Relaxed structures from a DFT study of an O vacancy holding one H in amorphous In-Zn oxide (In:Zn = 1:3)

They can include metastable forms and reference structures, such as a clean host or a free molecule. Learned potentials proposed many of the starting structures, and made any amorphous part.

A periodic cell (HIn18O80Zn54, charge +1), relaxed in r2SCAN:
153
Lattice="12.3941 0 0 0 12.3941 0 0 0 12.3941" pbc="T T T"
Zn 8.066 9.972 0.07
Zn 9.211 0.776 0.36
Zn 10.447 7.471 0.398
O 9.995 9.335 0.428
Zn 1.32 8.36 0.462
O 8.75 2.81 0.729
Zn 8.874 4.781 0.705
O 0.688 4.737 0.828
O 8.189 11.68 1.034
Zn 1.577 11.967 0.966
O 0.675 1.445 1.109
O 6.902 5.01 1.269
O 12.248 11.108 1.3
O 4.8 11.443 1.254
O 5.67 1.788 1.435
Zn 6.492 12.351 1.409
O 12.128 7.741 1.498
O 7.033 9.025 1.453
O 3.278 4.484 1.612
O 10.051 5.927 1.643
In 6.471 7.073 1.557
Zn 3.029 6.668 1.927
O 2.504 8.783 1.977
Zn 3.993 0.879 2.124
Zn 7.09 3.133 2.11
In 1.448 3.154 2.08
In 11.286 9.572 2.235
O 10.112 0.91 2.293
Zn 10.236 2.803 2.313
Zn 11.923 0.326 2.435
In 12.158 5.799 2.424
Zn 3.652 10.28 2.362
O 2.601 11.938 2.648
O 4.823 6.687 2.786
Zn 4.697 4.605 2.926
O 11.927 3.574 2.961
Zn 8.123 9.158 2.974
O 2.838 2.101 3.208
Zn 8.889 12.101 3.151
O 8.78 3.624 3.341
O 1.623 6.319 3.345
O 6.948 0.101 3.444
O 7.831 7.185 3.354
O 9.671 10.233 3.412
In 9.145 5.651 3.638
Zn 1.639 8.341 3.668
O 5.967 3.308 3.856
O 4.635 9.82 4.015
Zn 6.124 10.919 4.022
O 12.261 9.029 4.098
O 0.035 0.153 4.305
O 11.101 5.809 4.335
Zn 2.086 0.384 4.399
Zn 4.764 7.819 4.388
Zn 6.345 1.538 4.599
Zn 3.374 3.074 4.782
O 7.409 9.704 4.837
Zn 11.923 3.991 4.902
O 4.126 4.853 4.903
Zn 0.249 10.656 5.075
Zn 8.84 3.146 5.196
Zn 11.416 7.57 5.216
O 2.921 8.055 5.157
O 1.44 3.925 5.346
Zn 7.685 7.47 5.307
In 2.266 5.924 5.371
O 9.254 12.339 5.374
Zn 5.999 4.576 5.485
H 5.476 0.41 5.603
O 7.932 5.216 5.606
In 9.383 10.178 5.605
O 2.056 11.118 5.632
Zn 3.514 9.889 5.69
O 10.642 2.835 5.835
O 9.572 7.97 5.79
O 3.105 1.505 5.909
In 11.16 0.669 5.976
O 5.896 7.597 6.047
O 7.528 2.097 6.078
O 0.508 6.947 6.292
O 11.238 10.752 6.473
Zn 6.456 9.526 6.639
Zn 8.385 0.481 7.005
In 1.593 2.598 7.019
O 0.526 0.841 7.109
O 4.87 10.537 7.055
In 4.497 0.393 7.187
O 3.077 6.273 7.334
Zn 4.983 6.596 7.526
Zn 1.801 7.919 7.476
O 8.21 9.69 7.451
Zn 1.663 11.486 7.501
O 5.966 4.727 7.633
In 8.08 5.296 7.731
Zn 6.947 2.655 7.807
Zn 10.498 3.295 7.81
Zn 11.799 6.372 7.806
Zn 9.285 8.117 7.814
O 0.096 3.836 7.961
O 10.326 1.141 8.173
O 10.202 5.371 8.156
O 2.398 9.543 8.218
Zn 11.236 10.14 8.367
O 7.395 12.16 8.407
O 5.415 1.826 8.492
O 2.896 3.33 8.455
O 8.527 3.388 8.601
O 11.036 8.203 8.551
O 3.075 12.336 8.633
Zn 4.311 9.592 8.684
Zn 12.113 0.583 8.909
In 2.069 5.225 8.888
O 0.946 6.944 9.024
O 8.129 6.996 8.969
O 5.19 7.856 9.035
O 0.367 11.164 9.002
Zn 8.126 10.516 9.236
In 4.735 3.683 9.384
Zn 0.025 3.218 9.76
O 10.018 10.709 9.797
Zn 9.677 0.24 9.876
Zn 6.505 0.615 9.872
Zn 9.649 6.117 9.966
Zn 6.887 7.976 10.13
O 3.828 5.455 10.227
Zn 12.122 7.861 10.193
In 1.83 10.307 10.205
O 0.77 1.502 10.254
In 2.864 1.104 10.362
O 1.089 4.586 10.628
O 3.826 9.595 10.704
O 7.267 9.722 10.736
O 8.193 1.089 10.82
In 8.694 3.076 10.773
O 6.291 3.441 10.827
In 4.133 7.471 10.903
O 4.981 0.452 10.993
O 10.92 3.208 11.089
O 8.519 5.124 11.207
O 11.041 6.564 11.202
O 3.552 2.851 11.295
O 0.404 9.265 11.356
O 10.732 0.189 11.615
Zn 6.534 5.146 11.64
O 2.397 11.804 11.623
Zn 11.852 4.875 11.729
Zn 11.06 10.626 11.673
O 6.014 6.993 11.769
Zn 4.395 11.149 11.795
Zn 12.004 1.581 11.9
Zn 5.273 2.179 12.009
In 2.65 4.724 11.995
O 2.69 6.922 12.339

A periodic cell (HIn18O80Zn54, charge +1), relaxed in HSE06:
153
Lattice="12.3941 0 0 0 12.3941 0 0 0 12.3941" pbc="T T T"
Zn 8.063 9.961 0.086
Zn 9.2 0.779 0.358
Zn 10.47 7.473 0.397
O 10.008 9.337 0.434
Zn 1.326 8.357 0.466
O 8.762 2.828 0.74
Zn 8.87 4.793 0.693
O 0.688 4.744 0.83
O 8.174 11.683 1.038
Zn 1.576 11.97 0.974
O 0.672 1.448 1.102
O 4.802 11.418 1.243
O 6.907 5.021 1.258
O 12.26 11.109 1.335
O 5.657 1.791 1.43
Zn 6.471 12.345 1.422
O 12.131 7.744 1.511
O 7.054 8.991 1.462
O 3.276 4.476 1.588
O 10.061 5.923 1.635
In 6.466 7.064 1.556
Zn 3.03 6.671 1.924
O 2.508 8.787 1.98
Zn 3.991 0.908 2.136
Zn 7.093 3.149 2.104
In 1.433 3.156 2.059
In 11.288 9.578 2.231
O 10.105 0.91 2.295
Zn 10.226 2.802 2.318
Zn 11.914 0.333 2.439
In 12.166 5.801 2.42
Zn 3.657 10.287 2.374
O 2.623 11.964 2.649
O 4.826 6.689 2.778
Zn 4.674 4.606 2.929
O 11.932 3.58 2.952
Zn 8.13 9.126 2.993
Zn 8.88 12.078 3.118
O 2.815 2.133 3.2
O 1.624 6.311 3.346
O 8.785 3.64 3.351
O 7.834 7.157 3.357
O 9.673 10.221 3.411
O 6.938 0.101 3.453
In 9.162 5.651 3.618
Zn 1.635 8.333 3.663
O 5.971 3.32 3.85
O 4.632 9.827 4.029
O 12.262 9.038 4.086
Zn 6.125 10.924 4.061
O 0.028 0.162 4.311
O 11.102 5.817 4.314
Zn 2.074 0.383 4.405
Zn 4.756 7.824 4.387
Zn 6.37 1.554 4.597
Zn 3.319 3.091 4.79
O 7.413 9.701 4.837
Zn 11.923 3.99 4.89
O 4.113 4.856 4.896
Zn 0.237 10.663 5.073
Zn 8.841 3.172 5.21
Zn 11.418 7.579 5.2
O 2.917 8.053 5.157
Zn 7.695 7.445 5.306
O 1.432 3.939 5.377
In 2.261 5.931 5.374
O 9.263 12.333 5.393
Zn 5.997 4.581 5.477
H 5.471 0.41 5.627
O 7.944 5.218 5.617
In 9.376 10.184 5.606
O 2.047 11.113 5.636
Zn 3.512 9.895 5.697
O 10.646 2.829 5.83
O 9.574 7.98 5.784
O 3.087 1.513 5.912
In 11.16 0.669 5.976
O 5.902 7.585 6.042
O 7.533 2.105 6.087
O 0.503 6.946 6.282
O 11.228 10.748 6.468
Zn 6.453 9.505 6.636
Zn 8.406 0.509 7.019
In 1.578 2.599 7.033
O 0.52 0.846 7.102
O 4.878 10.54 7.065
In 4.476 0.416 7.181
O 3.076 6.277 7.329
O 8.207 9.685 7.446
Zn 4.985 6.589 7.528
Zn 1.799 7.911 7.474
Zn 1.665 11.489 7.506
O 5.977 4.716 7.622
In 8.087 5.288 7.731
Zn 6.921 2.699 7.797
Zn 10.508 3.287 7.811
Zn 11.799 6.373 7.8
Zn 9.289 8.111 7.803
O 0.09 3.813 7.979
O 10.199 5.372 8.146
O 10.342 1.151 8.186
O 2.393 9.537 8.226
O 2.9 3.367 8.419
Zn 11.241 10.143 8.361
O 5.415 1.82 8.486
O 11.036 8.204 8.548
O 7.498 12.192 8.476
O 8.523 3.392 8.605
O 3.073 12.36 8.624
Zn 4.303 9.583 8.685
Zn 12.121 0.573 8.908
In 2.085 5.238 8.89
O 0.943 6.929 9.012
O 8.127 6.986 8.951
O 5.183 7.846 9.042
O 0.377 11.156 9.006
Zn 8.14 10.488 9.239
In 4.706 3.656 9.4
Zn 0.071 3.215 9.782
O 10.03 10.716 9.792
Zn 9.63 0.244 9.863
Zn 6.511 0.637 9.878
Zn 9.65 6.113 9.954
Zn 6.883 7.958 10.13
O 3.83 5.451 10.229
Zn 12.123 7.851 10.184
In 1.825 10.289 10.207
O 0.783 1.489 10.254
In 2.863 1.07 10.379
O 1.109 4.603 10.631
O 3.812 9.576 10.706
O 7.291 9.695 10.739
In 8.723 3.086 10.767
O 6.263 3.444 10.816
O 8.188 1.127 10.854
In 4.138 7.465 10.906
O 4.974 0.443 10.987
O 10.931 3.216 11.083
O 8.517 5.115 11.193
O 11.035 6.563 11.195
O 3.533 2.837 11.272
O 0.416 9.248 11.348
O 10.716 0.188 11.609
Zn 6.536 5.139 11.634
Zn 11.026 10.623 11.644
O 2.391 11.783 11.621
Zn 11.863 4.88 11.722
O 6.003 6.985 11.771
Zn 4.391 11.136 11.792
Zn 12 1.563 11.887
Zn 5.263 2.173 11.999
In 2.658 4.728 11.99
O 2.702 6.918 12.335

A periodic cell (HIn18O80Zn54, charge -1), relaxed in r2SCAN:
153
Lattice="12.3941 0 0 0 12.3941 0 0 0 12.3941" pbc="T T T"
Zn 8.098 9.93 0.016
Zn 9.248 0.72 0.317
Zn 10.485 7.443 0.41
O 10.035 9.306 0.404
Zn 1.353 8.323 0.464
O 8.839 2.834 0.698
Zn 8.935 4.819 0.662
O 0.703 4.749 0.847
Zn 1.596 11.994 0.931
O 8.211 11.63 0.963
O 0.631 1.418 1.122
O 6.989 5.022 1.213
O 12.257 11.089 1.282
O 4.807 11.415 1.289
O 5.781 1.751 1.429
O 7.104 8.985 1.419
Zn 6.521 12.3 1.413
O 12.159 7.714 1.512
In 6.526 7.047 1.556
O 3.286 4.541 1.666
O 10.088 5.909 1.676
Zn 3.036 6.643 1.934
In 1.454 3.132 2.019
Zn 7.162 3.129 2.018
O 2.517 8.737 1.997
O 10.142 0.871 2.23
In 11.318 9.551 2.232
Zn 10.289 2.77 2.255
Zn 4.083 0.814 2.371
Zn 3.63 10.275 2.391
Zn 11.953 0.288 2.476
In 12.17 5.77 2.464
O 2.524 11.891 2.641
O 4.854 6.709 2.772
O 11.946 3.547 2.964
Zn 4.71 4.648 2.97
Zn 8.118 9.139 2.991
Zn 8.951 12.06 3.112
O 2.715 2.077 3.226
O 7.894 7.144 3.343
O 7.083 0.064 3.414
O 8.847 3.522 3.351
O 1.629 6.297 3.381
O 9.703 10.208 3.409
O 6.053 3.445 3.683
In 9.148 5.544 3.689
Zn 1.649 8.312 3.701
H 4.722 0.683 3.987
O 4.645 9.841 4.028
O 12.269 9.009 4.119
Zn 6.101 11.008 4.119
Zn 6.099 1.571 4.283
O 12.346 0.136 4.371
Zn 2.048 0.353 4.407
O 11.114 5.757 4.373
Zn 4.792 7.843 4.361
Zn 3.323 3.042 4.758
O 7.418 9.701 4.807
Zn 11.937 3.897 4.912
O 4.156 4.766 4.956
Zn 8.837 2.792 5.124
Zn 0.217 10.661 5.092
Zn 11.427 7.53 5.233
O 2.952 8.009 5.164
Zn 7.706 7.353 5.31
O 1.446 3.876 5.406
In 2.301 5.871 5.387
O 9.12 12.345 5.441
Zn 6.112 4.3 5.528
O 7.957 5.287 5.608
In 9.376 10.168 5.599
O 2.043 11.07 5.619
Zn 3.515 9.854 5.709
O 9.592 7.98 5.794
O 3.192 1.472 5.926
O 7.19 2.296 5.911
O 10.618 2.775 5.86
O 5.907 7.596 6.005
In 11.06 0.614 6.158
O 0.537 6.923 6.3
Zn 7.376 12.383 6.363
O 11.201 10.761 6.5
Zn 6.453 9.447 6.59
In 4.692 0.37 7.121
O 0.586 0.803 7.091
In 1.704 2.528 7.078
O 4.865 10.391 7.076
O 3.096 6.208 7.358
O 8.188 9.687 7.448
Zn 5.008 6.602 7.466
Zn 1.829 7.864 7.507
Zn 1.774 11.497 7.501
O 5.973 4.834 7.602
In 8.098 5.173 7.715
Zn 10.593 3.286 7.841
Zn 11.858 6.295 7.811
Zn 9.296 8.1 7.796
Zn 7.443 2.007 7.861
O 0.248 3.859 7.99
O 10.252 5.302 8.153
O 10.572 1.275 8.31
O 2.417 9.489 8.25
Zn 11.282 10.103 8.381
O 7.709 12.388 8.381
O 5.612 1.819 8.504
O 11.057 8.161 8.546
O 3.004 3.19 8.604
O 8.582 3.32 8.616
O 3.181 12.365 8.586
Zn 4.334 9.551 8.725
In 2.144 5.138 8.923
O 8.16 6.938 8.913
Zn 12.265 0.553 8.957
O 0.983 6.868 9.04
O 5.204 7.799 9.038
O 0.428 11.121 8.984
In 4.988 3.714 9.166
Zn 8.185 10.563 9.188
Zn 9.698 0.268 9.772
Zn 0.068 3.203 9.776
O 10.061 10.713 9.775
Zn 6.554 0.574 9.915
Zn 9.684 6.103 9.93
Zn 6.924 7.949 10.075
O 3.924 5.346 10.246
Zn 12.165 7.826 10.183
In 1.871 10.279 10.22
In 2.956 1.152 10.318
O 0.855 1.514 10.286
O 1.146 4.562 10.663
O 3.865 9.56 10.733
O 7.323 9.707 10.658
In 8.745 3.058 10.796
O 8.238 1.072 10.85
O 6.27 3.424 10.854
In 4.169 7.412 10.895
O 5.017 0.426 10.995
O 10.968 3.214 11.093
O 8.544 5.112 11.162
O 11.059 6.546 11.196
O 0.441 9.222 11.354
O 10.77 0.177 11.556
Zn 6.548 5.135 11.614
O 2.419 11.8 11.592
O 3.404 2.677 11.678
Zn 11.904 4.876 11.733
O 6.064 6.992 11.748
Zn 11.078 10.626 11.668
Zn 4.381 11.158 11.833
Zn 12.03 1.56 11.886
Zn 5.245 2.171 12.049
In 2.73 4.661 12.011
O 2.72 6.887 12.32

A periodic cell (HIn18O80Zn54, charge -1), relaxed in HSE06:
153
Lattice="12.3941 0 0 0 12.3941 0 0 0 12.3941" pbc="T T T"
Zn 8.096 9.931 0.013
Zn 9.246 0.723 0.275
Zn 10.478 7.468 0.423
O 10.088 9.354 0.378
Zn 1.349 8.336 0.468
O 8.811 2.851 0.716
Zn 8.905 4.832 0.673
O 0.683 4.772 0.862
O 8.168 11.658 0.929
Zn 1.676 12.025 0.963
O 0.665 1.437 1.131
O 5.025 10.964 1.132
O 6.96 5.007 1.2
O 5.697 1.708 1.428
O 7.308 8.839 1.389
O 0.005 11.109 1.438
Zn 6.41 12.23 1.407
O 12.147 7.726 1.52
O 3.272 4.516 1.65
In 6.513 7.016 1.551
O 10.066 5.92 1.681
Zn 3.017 6.647 1.926
Zn 7.143 3.121 2.015
In 1.423 3.167 2.028
O 2.505 8.755 2.001
O 10.147 0.86 2.191
In 11.345 9.582 2.209
Zn 10.261 2.759 2.262
Zn 3.706 10.264 2.339
Zn 11.96 0.322 2.497
Zn 4.112 1.08 2.492
In 12.148 5.789 2.465
O 2.771 12.009 2.583
O 4.842 6.717 2.75
Zn 8.892 11.973 2.883
O 11.924 3.561 2.964
Zn 4.687 4.665 2.981
Zn 8.165 9.04 3.035
O 2.641 2.16 3.303
O 7.073 0.058 3.387
O 8.846 3.51 3.382
O 1.615 6.287 3.38
O 7.858 7.071 3.384
O 9.712 10.208 3.381
O 6.04 3.441 3.654
In 9.147 5.518 3.708
Zn 1.641 8.313 3.689
O 4.655 9.838 4.032
H 4.733 0.784 4.089
O 12.267 9.025 4.106
Zn 6.11 11.009 4.138
Zn 6.182 1.57 4.341
O 12.372 0.173 4.387
Zn 2.078 0.363 4.391
O 11.102 5.772 4.362
Zn 4.783 7.842 4.357
Zn 3.306 3.078 4.841
O 7.431 9.701 4.79
Zn 11.943 3.904 4.907
O 4.166 4.79 4.962
Zn 8.868 2.739 5.14
Zn 0.222 10.685 5.064
Zn 11.418 7.557 5.211
O 2.942 8.005 5.154
Zn 7.712 7.326 5.336
In 2.29 5.888 5.389
O 1.436 3.909 5.464
Zn 6.144 4.293 5.516
O 7.973 5.293 5.646
In 9.371 10.208 5.569
O 2.05 11.09 5.593
O 9.11 12.368 5.559
Zn 3.512 9.864 5.684
O 9.587 8.018 5.786
O 7.183 2.381 5.925
O 10.642 2.763 5.867
O 3.196 1.491 5.971
O 5.904 7.581 5.999
In 11.071 0.612 6.181
O 0.513 6.928 6.289
O 11.205 10.761 6.467
Zn 7.383 12.305 6.483
Zn 6.439 9.426 6.566
In 4.696 0.381 7.129
O 0.59 0.799 7.106
In 1.686 2.526 7.104
O 4.855 10.368 7.067
O 3.076 6.221 7.355
O 8.172 9.721 7.422
Zn 4.999 6.581 7.459
Zn 1.807 7.861 7.495
Zn 1.782 11.502 7.492
O 5.977 4.831 7.636
In 8.092 5.168 7.738
Zn 10.612 3.295 7.844
Zn 11.834 6.322 7.805
Zn 9.28 8.126 7.78
Zn 7.415 2.042 7.857
O 0.234 3.827 8.031
O 10.242 5.309 8.158
O 2.376 9.502 8.217
O 10.597 1.288 8.323
Zn 11.289 10.107 8.339
O 7.736 0.029 8.459
O 5.601 1.827 8.52
O 11.038 8.174 8.548
O 2.997 3.25 8.565
O 8.585 3.325 8.63
O 3.186 12.377 8.585
Zn 4.293 9.495 8.682
In 2.127 5.152 8.92
O 8.156 6.949 8.9
Zn 12.274 0.549 8.972
O 0.964 6.864 9.029
O 5.192 7.771 9.037
O 0.422 11.116 8.989
In 4.958 3.717 9.169
Zn 8.163 10.547 9.183
Zn 9.654 0.286 9.726
O 10.047 10.73 9.715
Zn 0.111 3.188 9.826
Zn 9.672 6.12 9.927
Zn 6.552 0.635 9.951
Zn 6.898 7.936 10.076
O 3.894 5.348 10.249
Zn 12.153 7.814 10.181
In 1.855 10.266 10.207
O 0.876 1.491 10.305
In 2.963 1.093 10.351
O 1.143 4.592 10.675
O 3.809 9.499 10.674
O 7.329 9.689 10.653
In 8.798 3.079 10.797
O 6.222 3.423 10.849
O 8.255 1.123 10.868
In 4.155 7.392 10.893
O 5.011 0.409 11.012
O 10.982 3.208 11.121
O 8.537 5.108 11.159
O 11.034 6.558 11.206
O 0.436 9.22 11.338
O 10.778 0.146 11.539
Zn 11.025 10.591 11.528
O 3.38 2.679 11.635
Zn 6.541 5.122 11.607
O 2.44 11.758 11.59
Zn 11.896 4.892 11.739
O 6.036 6.977 11.746
Zn 4.414 11.072 11.763
Zn 12.049 1.508 11.898
Zn 5.208 2.175 12.038
In 2.723 4.66 12.007
O 2.715 6.882 12.323

A periodic cell (HIn18O80Zn54, charge +1), relaxed in r2SCAN:
153
Lattice="12.3941 0 0 0 12.3941 0 0 0 12.3941" pbc="T T T"
Zn 8.051 9.968 0.06
Zn 9.218 0.727 0.372
Zn 10.43 7.429 0.374
Zn 1.315 8.341 0.441
O 9.972 9.293 0.416
O 8.82 2.764 0.667
Zn 8.843 4.726 0.723
O 0.687 4.72 0.777
Zn 1.55 11.921 0.885
O 0.619 1.379 1.043
O 8.165 11.663 1.036
O 12.23 11.037 1.248
O 6.879 4.961 1.329
O 4.8 11.431 1.255
O 5.688 1.769 1.447
O 7.014 9.03 1.443
O 12.115 7.719 1.466
Zn 6.492 12.326 1.49
O 3.316 4.51 1.571
O 10.055 5.878 1.614
In 6.504 7.067 1.557
Zn 3.037 6.642 1.9
O 2.511 8.76 1.943
In 1.38 3.106 1.962
Zn 3.981 0.83 2.065
Zn 10.228 2.766 2.246
Zn 7.042 3.066 2.207
In 11.254 9.533 2.232
O 10.074 0.872 2.317
Zn 3.671 10.243 2.349
Zn 11.872 0.254 2.365
In 12.159 5.781 2.39
O 2.565 11.883 2.565
O 4.839 6.701 2.755
O 11.902 3.547 2.903
Zn 4.778 4.636 2.863
O 2.797 2.085 3.026
Zn 8.109 9.18 2.956
O 8.751 3.56 3.298
O 1.612 6.313 3.306
O 7.889 7.174 3.302
Zn 8.857 12.14 3.275
O 9.664 10.24 3.411
O 6.895 0.117 3.545
In 9.147 5.589 3.604
Zn 1.638 8.333 3.628
O 5.907 3.223 3.931
O 4.639 9.795 4.006
O 12.252 8.992 4.076
Zn 6.114 10.91 4.118
O 12.387 0.078 4.241
Zn 1.994 0.292 4.255
O 11.1 5.777 4.303
Zn 4.765 7.797 4.379
Zn 3.264 3.197 4.506
Zn 11.897 3.961 4.848
O 4.103 4.894 4.833
O 7.421 9.653 4.831
Zn 6.161 1.415 4.854
Zn 8.805 3.055 5.144
O 2.913 8.052 5.124
Zn 0.261 10.591 5.095
Zn 11.412 7.532 5.194
O 1.417 3.945 5.284
In 2.26 5.946 5.341
Zn 7.726 7.397 5.252
O 9.245 12.311 5.399
Zn 5.964 4.53 5.476
O 7.95 5.18 5.547
O 2.905 1.589 5.608
In 9.392 10.149 5.6
O 2.063 11.101 5.589
Zn 3.529 9.879 5.685
O 10.631 2.8 5.796
O 9.583 7.94 5.79
In 11.176 0.637 5.927
H 3.754 1.199 5.901
O 5.932 7.481 6.002
O 7.552 2.048 6.133
O 0.518 6.946 6.271
O 11.247 10.742 6.453
Zn 6.532 9.338 6.64
O 0.563 0.874 7.046
In 1.576 2.663 6.979
Zn 8.458 0.496 7.102
O 4.948 10.305 7.051
In 5.145 0.102 7.311
O 3.098 6.289 7.302
Zn 1.809 7.928 7.444
Zn 5.007 6.547 7.514
O 8.253 9.674 7.456
Zn 1.841 11.564 7.467
O 6.006 4.703 7.583
In 8.113 5.314 7.666
Zn 6.949 2.738 7.803
Zn 10.489 3.321 7.759
Zn 11.833 6.364 7.793
Zn 9.336 8.105 7.821
O 0.061 3.842 7.92
O 10.295 1.055 8.117
O 10.215 5.405 8.119
O 2.44 9.528 8.2
Zn 11.289 10.147 8.345
O 7.17 12.097 8.311
O 2.932 3.368 8.361
O 11.091 8.213 8.523
O 3.314 12.342 8.506
O 5.528 1.862 8.644
O 8.581 3.412 8.594
Zn 4.336 9.49 8.703
Zn 12.148 0.568 8.822
In 2.131 5.252 8.875
O 8.146 6.986 8.95
O 0.449 11.175 8.917
O 0.98 6.946 9.008
O 5.223 7.768 9.053
Zn 8.114 10.518 9.217
In 4.738 3.64 9.433
Zn 0.096 3.192 9.707
O 10.023 10.679 9.756
Zn 9.779 0.199 9.892
Zn 6.561 0.654 9.952
Zn 9.641 6.082 9.951
Zn 6.917 7.948 10.132
O 0.826 1.465 10.171
O 3.864 5.425 10.231
Zn 12.128 7.837 10.174
In 1.84 10.255 10.166
In 2.945 1.026 10.263
O 1.122 4.572 10.585
O 3.844 9.549 10.706
O 7.266 9.712 10.717
O 8.269 1.056 10.753
In 8.724 3.065 10.763
O 6.318 3.416 10.891
In 4.167 7.44 10.928
O 5.005 0.408 11.027
O 10.962 3.173 11.011
O 3.55 2.801 11.247
O 8.529 5.113 11.223
O 11.047 6.54 11.17
O 0.402 9.252 11.328
O 10.75 0.137 11.63
O 2.41 11.766 11.56
Zn 11.862 4.849 11.665
Zn 6.544 5.116 11.676
Zn 11.093 10.577 11.704
Zn 12.02 1.551 11.801
O 6.051 6.968 11.785
Zn 4.412 11.104 11.795
Zn 5.263 2.152 12.03
In 2.668 4.7 11.973
O 2.678 6.903 12.306

A periodic cell (HIn18O80Zn54, charge +1), relaxed in HSE06:
153
Lattice="12.3941 0 0 0 12.3941 0 0 0 12.3941" pbc="T T T"
Zn 8.046 9.958 0.062
Zn 9.213 0.726 0.377
Zn 10.451 7.425 0.373
Zn 1.319 8.341 0.447
O 9.982 9.288 0.424
O 8.865 2.768 0.645
Zn 8.847 4.723 0.709
O 0.69 4.715 0.781
Zn 1.546 11.922 0.898
O 0.608 1.376 1.04
O 8.146 11.667 1.017
O 6.901 4.969 1.318
O 12.233 11.031 1.268
O 4.792 11.431 1.255
O 7.031 8.999 1.442
O 5.684 1.776 1.451
O 3.327 4.53 1.547
O 12.119 7.718 1.478
Zn 6.48 12.322 1.507
O 10.07 5.865 1.605
In 6.506 7.056 1.554
In 1.358 3.097 1.946
Zn 3.042 6.649 1.896
O 2.515 8.768 1.946
Zn 3.981 0.855 2.081
Zn 10.222 2.761 2.248
Zn 7.024 3.09 2.223
In 11.251 9.532 2.231
O 10.066 0.868 2.326
Zn 11.86 0.25 2.37
In 12.168 5.779 2.386
Zn 3.672 10.257 2.365
O 2.575 11.912 2.576
O 4.85 6.71 2.751
O 11.905 3.55 2.898
Zn 4.746 4.65 2.879
O 2.789 2.132 3.007
Zn 8.11 9.163 2.965
O 8.75 3.57 3.292
O 1.612 6.307 3.306
O 7.899 7.154 3.297
Zn 8.855 12.133 3.287
O 9.666 10.229 3.413
O 6.892 0.118 3.551
In 9.16 5.586 3.581
Zn 1.634 8.324 3.623
O 5.904 3.242 3.937
O 4.637 9.81 4.02
O 12.252 8.998 4.064
Zn 6.112 10.925 4.17
O 12.374 0.08 4.25
Zn 1.979 0.274 4.277
O 11.1 5.782 4.281
Zn 4.764 7.808 4.378
Zn 3.212 3.211 4.519
Zn 11.893 3.962 4.84
O 4.083 4.9 4.827
O 7.425 9.654 4.83
Zn 6.171 1.426 4.862
O 2.913 8.05 5.122
Zn 0.242 10.592 5.098
Zn 8.803 3.085 5.151
Zn 7.739 7.383 5.242
Zn 11.412 7.535 5.176
O 1.406 3.961 5.314
In 2.256 5.956 5.344
O 9.25 12.303 5.411
Zn 5.96 4.539 5.476
O 7.984 5.183 5.542
O 2.885 1.591 5.605
In 9.386 10.148 5.602
O 2.049 11.085 5.602
Zn 3.528 9.88 5.692
O 10.63 2.792 5.788
O 9.587 7.949 5.785
In 11.171 0.635 5.932
H 3.728 1.21 5.902
O 5.944 7.476 5.995
O 7.557 2.064 6.142
O 0.514 6.948 6.261
O 11.232 10.741 6.454
Zn 6.532 9.328 6.638
O 0.561 0.879 7.034
In 1.563 2.667 6.989
Zn 8.455 0.512 7.104
O 4.951 10.3 7.062
In 5.151 0.101 7.313
O 3.1 6.295 7.299
Zn 1.808 7.92 7.446
O 8.255 9.67 7.45
O 6.031 4.715 7.548
Zn 5.015 6.543 7.514
Zn 1.849 11.56 7.48
In 8.129 5.307 7.652
Zn 6.927 2.772 7.799
Zn 10.493 3.308 7.758
Zn 11.834 6.37 7.787
Zn 9.341 8.101 7.815
O 0.048 3.807 7.933
O 10.307 1.05 8.124
O 10.216 5.408 8.105
O 2.435 9.52 8.218
O 2.924 3.399 8.342
Zn 11.287 10.155 8.347
O 7.168 12.105 8.315
O 11.094 8.219 8.522
O 3.323 12.353 8.508
O 5.518 1.874 8.637
O 8.581 3.419 8.592
Zn 4.328 9.481 8.711
Zn 12.167 0.564 8.81
In 2.155 5.271 8.881
O 8.148 6.973 8.93
O 0.459 11.17 8.925
O 0.974 6.929 8.998
O 5.214 7.758 9.063
Zn 8.111 10.514 9.21
In 4.697 3.602 9.467
Zn 0.15 3.195 9.724
O 10.02 10.688 9.754
Zn 9.77 0.203 9.897
Zn 6.558 0.678 9.945
Zn 9.643 6.071 9.937
Zn 6.918 7.931 10.125
O 0.841 1.453 10.168
O 3.87 5.417 10.237
Zn 12.127 7.828 10.166
In 1.838 10.242 10.171
In 2.945 0.992 10.281
O 1.146 4.594 10.589
O 8.268 1.082 10.742
O 3.834 9.535 10.715
O 7.282 9.689 10.708
In 8.76 3.066 10.754
O 6.288 3.415 10.887
In 4.178 7.436 10.937
O 5.001 0.407 11.025
O 10.983 3.177 10.995
O 3.526 2.783 11.243
O 8.532 5.095 11.206
O 11.043 6.536 11.163
O 0.41 9.241 11.321
O 10.745 0.133 11.633
O 2.403 11.747 11.564
Zn 11.875 4.851 11.658
Zn 6.554 5.106 11.671
Zn 11.076 10.572 11.697
Zn 12.02 1.539 11.786
O 6.047 6.958 11.787
Zn 4.41 11.1 11.797
Zn 5.256 2.147 12.031
In 2.675 4.71 11.975
O 2.688 6.909 12.298
